Relaxed structures from a DFT study of these cases:
- the reaction MeSH → CH3S* + H* (MeSH = methanethiol) on bare Ru(0001)
- the reaction MeSH → CH3S* + H* (by C-H scission; MeSH = methanethiol) on bare Ru(0001)
- methanethiol adsorbed on bare Ru(0001)
- the reaction MeSH → SMe* + H* (by S-H scission; MeSH = methanethiol) on bare Ru(0001)

They can include metastable forms and reference structures, such as a clean host or a free molecule. Learned potentials proposed many of the starting structures, and made any amorphous part.

A slab (CH4Ru64S), relaxed in r2SCAN+rVV10 with the first 32 atoms held:
70
Lattice="10.788 0 0 -5.394 9.3427 0 0 0 25" pbc="T T F"
Ru 0 1.557 6
Ru 2.697 1.557 6
Ru 5.394 1.557 6
Ru 8.091 1.557 6
Ru -1.348 3.893 6
Ru 1.348 3.893 6
Ru 4.045 3.893 6
Ru 6.743 3.893 6
Ru -2.697 6.228 6
Ru 0 6.228 6
Ru 2.697 6.228 6
Ru 5.394 6.228 6
Ru -4.045 8.564 6
Ru -1.348 8.564 6
Ru 1.348 8.564 6
Ru 4.045 8.564 6
Ru 1.348 0.779 8.126
Ru 4.045 0.779 8.126
Ru 6.743 0.779 8.126
Ru 9.44 0.779 8.126
Ru 0 3.114 8.126
Ru 2.697 3.114 8.126
Ru 5.394 3.114 8.126
Ru 8.091 3.114 8.126
Ru -1.348 5.45 8.126
Ru 1.348 5.45 8.126
Ru 4.045 5.45 8.126
Ru 6.743 5.45 8.126
Ru -2.697 7.786 8.126
Ru 0 7.786 8.126
Ru 2.697 7.786 8.126
Ru 5.394 7.786 8.126
Ru -0.004 1.554 10.247
Ru 2.694 1.558 10.247
Ru 1.349 3.897 10.246
Ru 4.048 3.903 10.249
Ru 2.695 6.229 10.249
Ru -4.053 8.556 10.249
Ru 4.044 8.566 10.249
Ru 5.388 1.562 10.253
Ru 8.092 1.558 10.253
Ru -1.354 3.896 10.253
Ru 6.741 3.891 10.255
Ru -2.696 6.231 10.255
Ru 0 6.228 10.253
Ru 5.389 6.231 10.261
Ru -1.356 8.568 10.253
Ru 1.348 8.564 10.252
Ru 4.093 0.75 12.295
Ru 6.74 0.782 12.301
Ru 9.419 0.78 12.301
Ru -0.052 3.145 12.287
Ru 5.408 3.119 12.299
Ru 8.086 3.109 12.303
Ru -1.347 5.456 12.303
Ru 1.338 5.466 12.301
Ru 4.044 5.467 12.303
Ru 6.739 5.452 12.304
Ru -2.694 7.772 12.299
Ru -0.005 7.787 12.3
Ru 2.696 7.787 12.305
Ru 5.38 7.778 12.303
Ru 1.346 0.765 12.368
Ru 2.707 3.125 12.368
S 2.024 1.946 14.232
H 2.954 1.41 15.066
H 0.093 3.06 15.052
C 0.934 2.574 15.551
H 0.586 1.732 16.147
H 1.49 3.295 16.148

A slab (CH4Ru64S), relaxed in r2SCAN+rVV10 with the first 32 atoms held:
70
Lattice="10.788 0 0 -5.394 9.3427 0 0 0 25" pbc="T T F"
Ru 0 1.557 6
Ru 2.697 1.557 6
Ru 5.394 1.557 6
Ru 8.091 1.557 6
Ru -1.348 3.893 6
Ru 1.348 3.893 6
Ru 4.045 3.893 6
Ru 6.743 3.893 6
Ru -2.697 6.228 6
Ru 0 6.228 6
Ru 2.697 6.228 6
Ru 5.394 6.228 6
Ru -4.045 8.564 6
Ru -1.348 8.564 6
Ru 1.348 8.564 6
Ru 4.045 8.564 6
Ru 1.348 0.779 8.126
Ru 4.045 0.779 8.126
Ru 6.743 0.779 8.126
Ru 9.44 0.779 8.126
Ru 0 3.114 8.126
Ru 2.697 3.114 8.126
Ru 5.394 3.114 8.126
Ru 8.091 3.114 8.126
Ru -1.348 5.45 8.126
Ru 1.348 5.45 8.126
Ru 4.045 5.45 8.126
Ru 6.743 5.45 8.126
Ru -2.697 7.786 8.126
Ru 0 7.786 8.126
Ru 2.697 7.786 8.126
Ru 5.394 7.786 8.126
Ru -0.003 1.56 10.246
Ru 5.395 1.56 10.246
Ru 8.089 1.556 10.245
Ru 6.739 3.897 10.25
Ru -2.699 6.23 10.245
Ru 2.695 6.23 10.25
Ru 2.695 1.556 10.254
Ru -1.35 3.895 10.251
Ru 1.346 3.893 10.258
Ru 4.045 3.893 10.26
Ru -0.002 6.231 10.258
Ru 5.393 6.23 10.257
Ru -4.045 8.567 10.253
Ru -1.352 8.567 10.252
Ru 1.345 8.567 10.261
Ru 4.044 8.567 10.258
Ru 1.341 0.786 12.306
Ru 4.046 0.783 12.304
Ru 6.734 0.754 12.3
Ru 9.445 0.756 12.295
Ru 0.024 3.121 12.296
Ru 2.693 3.11 12.305
Ru 5.365 3.124 12.299
Ru 1.343 5.448 12.305
Ru -1.334 5.473 12.296
Ru 4.046 5.452 12.305
Ru 6.72 5.473 12.297
Ru -2.699 7.784 12.305
Ru -0.007 7.791 12.304
Ru 2.696 7.792 12.305
Ru 5.395 7.789 12.304
Ru 8.095 3.125 12.371
S 7.962 2.978 14.716
H 9.096 2.344 15.096
H -1.513 4.976 15.139
H 7.521 5.23 15.309
C -2.44 4.558 15.536
H -2.373 4.389 16.61

A slab (CH4Ru64S), relaxed in r2SCAN+rVV10 with the first 32 atoms held:
70
Lattice="10.788 0 0 -5.394 9.3427 0 0 0 25" pbc="T T F"
Ru 0 1.557 6
Ru 2.697 1.557 6
Ru 5.394 1.557 6
Ru 8.091 1.557 6
Ru -1.348 3.893 6
Ru 1.348 3.893 6
Ru 4.045 3.893 6
Ru 6.743 3.893 6
Ru -2.697 6.228 6
Ru 0 6.228 6
Ru 2.697 6.228 6
Ru 5.394 6.228 6
Ru -4.045 8.564 6
Ru -1.348 8.564 6
Ru 1.348 8.564 6
Ru 4.045 8.564 6
Ru 1.348 0.779 8.126
Ru 4.045 0.779 8.126
Ru 6.743 0.779 8.126
Ru 9.44 0.779 8.126
Ru 0 3.114 8.126
Ru 2.697 3.114 8.126
Ru 5.394 3.114 8.126
Ru 8.091 3.114 8.126
Ru -1.348 5.45 8.126
Ru 1.348 5.45 8.126
Ru 4.045 5.45 8.126
Ru 6.743 5.45 8.126
Ru -2.697 7.786 8.126
Ru 0 7.786 8.126
Ru 2.697 7.786 8.126
Ru 5.394 7.786 8.126
Ru 5.391 1.558 10.248
Ru 1.349 3.895 10.222
Ru 1.345 8.565 10.248
Ru -0.009 1.562 10.262
Ru 2.698 1.559 10.253
Ru 8.089 1.559 10.252
Ru -1.351 3.887 10.262
Ru 4.047 3.889 10.256
Ru 6.738 3.895 10.25
Ru -2.704 6.232 10.252
Ru -0.001 6.233 10.254
Ru 2.693 6.235 10.255
Ru 5.399 6.235 10.257
Ru -4.049 8.559 10.251
Ru -1.351 8.566 10.255
Ru 4.042 8.564 10.251
Ru 1.355 0.728 12.294
Ru 4.046 0.775 12.301
Ru 6.729 0.775 12.302
Ru 9.426 0.754 12.32
Ru 5.398 3.111 12.299
Ru 8.058 3.123 12.32
Ru 6.746 5.445 12.3
Ru -1.392 5.487 12.296
Ru 1.346 5.521 12.349
Ru 4.082 5.475 12.294
Ru -2.695 7.792 12.3
Ru -0.006 7.796 12.301
Ru 2.692 7.797 12.299
Ru 5.388 7.797 12.3
Ru -0.037 3.097 12.396
Ru 2.752 3.083 12.35
H -1.345 2.339 13.41
S 1.395 3.927 13.977
C 1.291 3.862 15.79
H 1.274 2.814 16.082
H 0.374 4.368 16.086
H 2.166 4.368 16.193

A slab (CH4Ru64S), relaxed in r2SCAN+rVV10 with the first 32 atoms held:
70
Lattice="10.788 0 0 -5.394 9.3427 0 0 0 25" pbc="T T F"
Ru 0 1.557 6
Ru 2.697 1.557 6
Ru 5.394 1.557 6
Ru 8.091 1.557 6
Ru -1.348 3.893 6
Ru 1.348 3.893 6
Ru 4.045 3.893 6
Ru 6.743 3.893 6
Ru -2.697 6.228 6
Ru 0 6.228 6
Ru 2.697 6.228 6
Ru 5.394 6.228 6
Ru -4.045 8.564 6
Ru -1.348 8.564 6
Ru 1.348 8.564 6
Ru 4.045 8.564 6
Ru 1.348 0.779 8.126
Ru 4.045 0.779 8.126
Ru 6.743 0.779 8.126
Ru 9.44 0.779 8.126
Ru 0 3.114 8.126
Ru 2.697 3.114 8.126
Ru 5.394 3.114 8.126
Ru 8.091 3.114 8.126
Ru -1.348 5.45 8.126
Ru 1.348 5.45 8.126
Ru 4.045 5.45 8.126
Ru 6.743 5.45 8.126
Ru -2.697 7.786 8.126
Ru 0 7.786 8.126
Ru 2.697 7.786 8.126
Ru 5.394 7.786 8.126
Ru -0.001 1.558 10.247
Ru 2.706 1.557 10.25
Ru 8.079 1.559 10.25
Ru -4.043 8.566 10.247
Ru -1.351 8.566 10.25
Ru 1.348 8.566 10.249
Ru 4.04 8.566 10.246
Ru 5.392 1.556 10.261
Ru -1.35 3.889 10.253
Ru 1.347 3.89 10.253
Ru 4.042 3.897 10.254
Ru 6.743 3.896 10.255
Ru -2.7 6.233 10.253
Ru -0.002 6.233 10.251
Ru 2.695 6.232 10.252
Ru 5.392 6.225 10.253
Ru 4.056 0.775 12.303
Ru 6.725 0.775 12.303
Ru 2.705 3.129 12.299
Ru 5.391 3.117 12.303
Ru 8.078 3.129 12.299
Ru -0.003 3.177 12.296
Ru -1.354 5.453 12.3
Ru 1.346 5.452 12.3
Ru 4.038 5.454 12.302
Ru 6.744 5.455 12.303
Ru 5.39 7.731 12.287
Ru -2.692 7.776 12.301
Ru -0.004 7.79 12.306
Ru 2.685 7.776 12.301
Ru 1.359 0.792 12.37
Ru 9.423 0.79 12.368
S -0.003 0.793 14.233
H -0.006 1.87 15.064
H 5.442 7.913 15.064
C 5.389 8.884 15.559
H 4.462 8.974 16.123
H -4.524 9.04 16.187

A slab (CH4Ru64S), relaxed in r2SCAN+rVV10 with the first 32 atoms held:
70
Lattice="10.788 0 0 -5.394 9.3427 0 0 0 25" pbc="T T F"
Ru 0 1.557 6
Ru 2.697 1.557 6
Ru 5.394 1.557 6
Ru 8.091 1.557 6
Ru -1.348 3.893 6
Ru 1.348 3.893 6
Ru 4.045 3.893 6
Ru 6.743 3.893 6
Ru -2.697 6.228 6
Ru 0 6.228 6
Ru 2.697 6.228 6
Ru 5.394 6.228 6
Ru -4.045 8.564 6
Ru -1.348 8.564 6
Ru 1.348 8.564 6
Ru 4.045 8.564 6
Ru 1.348 0.779 8.126
Ru 4.045 0.779 8.126
Ru 6.743 0.779 8.126
Ru 9.44 0.779 8.126
Ru 0 3.114 8.126
Ru 2.697 3.114 8.126
Ru 5.394 3.114 8.126
Ru 8.091 3.114 8.126
Ru -1.348 5.45 8.126
Ru 1.348 5.45 8.126
Ru 4.045 5.45 8.126
Ru 6.743 5.45 8.126
Ru -2.697 7.786 8.126
Ru 0 7.786 8.126
Ru 2.697 7.786 8.126
Ru 5.394 7.786 8.126
Ru -0.004 1.555 10.247
Ru 2.694 1.559 10.247
Ru 1.348 3.897 10.247
Ru 4.048 3.903 10.25
Ru 2.696 6.229 10.249
Ru -4.053 8.557 10.25
Ru 4.045 8.565 10.249
Ru 5.387 1.561 10.253
Ru 8.092 1.557 10.253
Ru -1.354 3.896 10.252
Ru 6.741 3.891 10.254
Ru -2.696 6.231 10.254
Ru 0 6.228 10.252
Ru 5.389 6.231 10.261
Ru -1.355 8.568 10.252
Ru 1.349 8.564 10.252
Ru 4.094 0.75 12.295
Ru 6.74 0.782 12.301
Ru 9.42 0.78 12.301
Ru -0.052 3.145 12.287
Ru 5.409 3.119 12.299
Ru 8.087 3.109 12.303
Ru -1.346 5.456 12.303
Ru 1.339 5.465 12.3
Ru 4.044 5.466 12.303
Ru 6.739 5.452 12.303
Ru -2.694 7.771 12.299
Ru -0.004 7.787 12.3
Ru 2.695 7.787 12.305
Ru 5.38 7.779 12.303
Ru 1.349 0.765 12.368
Ru 2.709 3.122 12.367
S 2.009 1.955 14.241
H 2.946 1.419 15.067
H -0.076 2.134 15.414
H 0.827 3.675 15.426
C 0.898 2.597 15.553
H 1.32 2.342 16.525

A slab (CH4Ru64S), relaxed in r2SCAN+rVV10 with the first 32 atoms held:
70
Lattice="10.788 0 0 -5.394 9.3427 0 0 0 25" pbc="T T F"
Ru 0 1.557 6
Ru 2.697 1.557 6
Ru 5.394 1.557 6
Ru 8.091 1.557 6
Ru -1.348 3.893 6
Ru 1.348 3.893 6
Ru 4.045 3.893 6
Ru 6.743 3.893 6
Ru -2.697 6.228 6
Ru 0 6.228 6
Ru 2.697 6.228 6
Ru 5.394 6.228 6
Ru -4.045 8.564 6
Ru -1.348 8.564 6
Ru 1.348 8.564 6
Ru 4.045 8.564 6
Ru 1.348 0.779 8.126
Ru 4.045 0.779 8.126
Ru 6.743 0.779 8.126
Ru 9.44 0.779 8.126
Ru 0 3.114 8.126
Ru 2.697 3.114 8.126
Ru 5.394 3.114 8.126
Ru 8.091 3.114 8.126
Ru -1.348 5.45 8.126
Ru 1.348 5.45 8.126
Ru 4.045 5.45 8.126
Ru 6.743 5.45 8.126
Ru -2.697 7.786 8.126
Ru 0 7.786 8.126
Ru 2.697 7.786 8.126
Ru 5.394 7.786 8.126
Ru -0.005 1.555 10.246
Ru 2.698 1.555 10.247
Ru -1.365 3.901 10.24
Ru 1.346 3.902 10.242
Ru 4.057 3.901 10.24
Ru -4.048 8.552 10.242
Ru 1.346 8.567 10.249
Ru 5.39 1.561 10.256
Ru 8.092 1.561 10.256
Ru 6.741 3.888 10.258
Ru -2.693 6.233 10.254
Ru 0 6.227 10.252
Ru 2.693 6.227 10.252
Ru 5.386 6.233 10.253
Ru -1.353 8.57 10.251
Ru 4.047 8.569 10.25
Ru 4.091 0.763 12.305
Ru 6.739 0.777 12.302
Ru 9.39 0.763 12.305
Ru -0.028 3.126 12.334
Ru 2.717 3.128 12.336
Ru 5.403 3.117 12.299
Ru 8.076 3.117 12.3
Ru 6.74 5.438 12.3
Ru -1.36 5.469 12.294
Ru 1.345 5.496 12.302
Ru 4.051 5.468 12.293
Ru -2.672 7.762 12.322
Ru -0.01 7.79 12.299
Ru 2.699 7.79 12.298
Ru 5.364 7.761 12.322
Ru 1.344 0.786 12.392
H -4.048 8.573 13.37
S 1.347 2.397 14.03
C 1.35 2.187 15.834
H 0.452 1.634 16.104
H 2.247 1.631 16.1
H 1.353 3.176 16.287

A slab (CH4Ru64S), relaxed in r2SCAN+rVV10 with the first 32 atoms held:
70
Lattice="10.788 0 0 -5.394 9.3427 0 0 0 25" pbc="T T F"
Ru 0 1.557 6
Ru 2.697 1.557 6
Ru 5.394 1.557 6
Ru 8.091 1.557 6
Ru -1.348 3.893 6
Ru 1.348 3.893 6
Ru 4.045 3.893 6
Ru 6.743 3.893 6
Ru -2.697 6.228 6
Ru 0 6.228 6
Ru 2.697 6.228 6
Ru 5.394 6.228 6
Ru -4.045 8.564 6
Ru -1.348 8.564 6
Ru 1.348 8.564 6
Ru 4.045 8.564 6
Ru 1.348 0.779 8.126
Ru 4.045 0.779 8.126
Ru 6.743 0.779 8.126
Ru 9.44 0.779 8.126
Ru 0 3.114 8.126
Ru 2.697 3.114 8.126
Ru 5.394 3.114 8.126
Ru 8.091 3.114 8.126
Ru -1.348 5.45 8.126
Ru 1.348 5.45 8.126
Ru 4.045 5.45 8.126
Ru 6.743 5.45 8.126
Ru -2.697 7.786 8.126
Ru 0 7.786 8.126
Ru 2.697 7.786 8.126
Ru 5.394 7.786 8.126
Ru 2.693 1.558 10.244
Ru 5.396 1.565 10.246
Ru -0.007 6.23 10.238
Ru 5.394 6.232 10.244
Ru -1.35 8.565 10.24
Ru 1.346 8.567 10.241
Ru -0.004 1.56 10.253
Ru 8.091 1.562 10.254
Ru -1.352 3.89 10.254
Ru 1.347 3.895 10.265
Ru 4.042 3.894 10.255
Ru 6.735 3.897 10.26
Ru -2.703 6.223 10.251
Ru 2.694 6.23 10.251
Ru -4.054 8.563 10.253
Ru 4.043 8.565 10.257
Ru 1.301 0.806 12.291
Ru 4.046 0.807 12.344
Ru 6.768 0.799 12.289
Ru 9.432 0.777 12.299
Ru -0.012 3.115 12.301
Ru 2.681 3.111 12.322
Ru 5.402 3.119 12.301
Ru 8.08 3.118 12.304
Ru -1.354 5.414 12.289
Ru 1.334 5.443 12.314
Ru 6.729 5.443 12.3
Ru 4.058 5.464 12.327
Ru -2.727 7.772 12.348
Ru 0.036 7.768 12.343
Ru 2.711 7.803 12.293
Ru 5.37 7.787 12.301
H 2.688 4.677 13.387
S -1.754 8.799 14.178
C -0.241 7.924 14.476
H -0.424 6.981 14.989
H 0.483 8.555 14.99
H -2.366 9.152 15.36

A slab (CH4Ru64S), relaxed in r2SCAN+rVV10 with the first 32 atoms held:
70
Lattice="10.788 0 0 -5.394 9.3427 0 0 0 25" pbc="T T F"
Ru 0 1.557 6
Ru 2.697 1.557 6
Ru 5.394 1.557 6
Ru 8.091 1.557 6
Ru -1.348 3.893 6
Ru 1.348 3.893 6
Ru 4.045 3.893 6
Ru 6.743 3.893 6
Ru -2.697 6.228 6
Ru 0 6.228 6
Ru 2.697 6.228 6
Ru 5.394 6.228 6
Ru -4.045 8.564 6
Ru -1.348 8.564 6
Ru 1.348 8.564 6
Ru 4.045 8.564 6
Ru 1.348 0.779 8.126
Ru 4.045 0.779 8.126
Ru 6.743 0.779 8.126
Ru 9.44 0.779 8.126
Ru 0 3.114 8.126
Ru 2.697 3.114 8.126
Ru 5.394 3.114 8.126
Ru 8.091 3.114 8.126
Ru -1.348 5.45 8.126
Ru 1.348 5.45 8.126
Ru 4.045 5.45 8.126
Ru 6.743 5.45 8.126
Ru -2.697 7.786 8.126
Ru 0 7.786 8.126
Ru 2.697 7.786 8.126
Ru 5.394 7.786 8.126
Ru 5.394 1.558 10.249
Ru 8.089 1.553 10.245
Ru 1.347 3.894 10.225
Ru 0.003 6.238 10.249
Ru 5.393 6.236 10.245
Ru -0.008 1.558 10.251
Ru 2.699 1.559 10.253
Ru -1.353 3.89 10.259
Ru 4.046 3.889 10.252
Ru 6.742 3.893 10.263
Ru -2.702 6.231 10.259
Ru 2.693 6.235 10.257
Ru -4.049 8.557 10.252
Ru -1.35 8.567 10.256
Ru 1.346 8.566 10.255
Ru 4.043 8.567 10.26
Ru 1.343 0.736 12.29
Ru 4.045 0.778 12.3
Ru 6.737 0.782 12.305
Ru 9.433 0.781 12.301
Ru -0.039 3.084 12.34
Ru 2.745 3.087 12.35
Ru 5.387 3.109 12.301
Ru 8.077 3.098 12.324
Ru -1.38 5.485 12.312
Ru 1.345 5.509 12.346
Ru 4.082 5.472 12.292
Ru 6.723 5.455 12.323
Ru -2.693 7.805 12.302
Ru -0.009 7.796 12.304
Ru 2.697 7.795 12.305
Ru 5.387 7.791 12.301
H 8.074 4.684 13.391
S 1.349 3.896 13.974
C 1.366 3.887 15.793
H 1.325 2.849 16.119
H 0.493 4.441 16.135
H 2.287 4.365 16.119
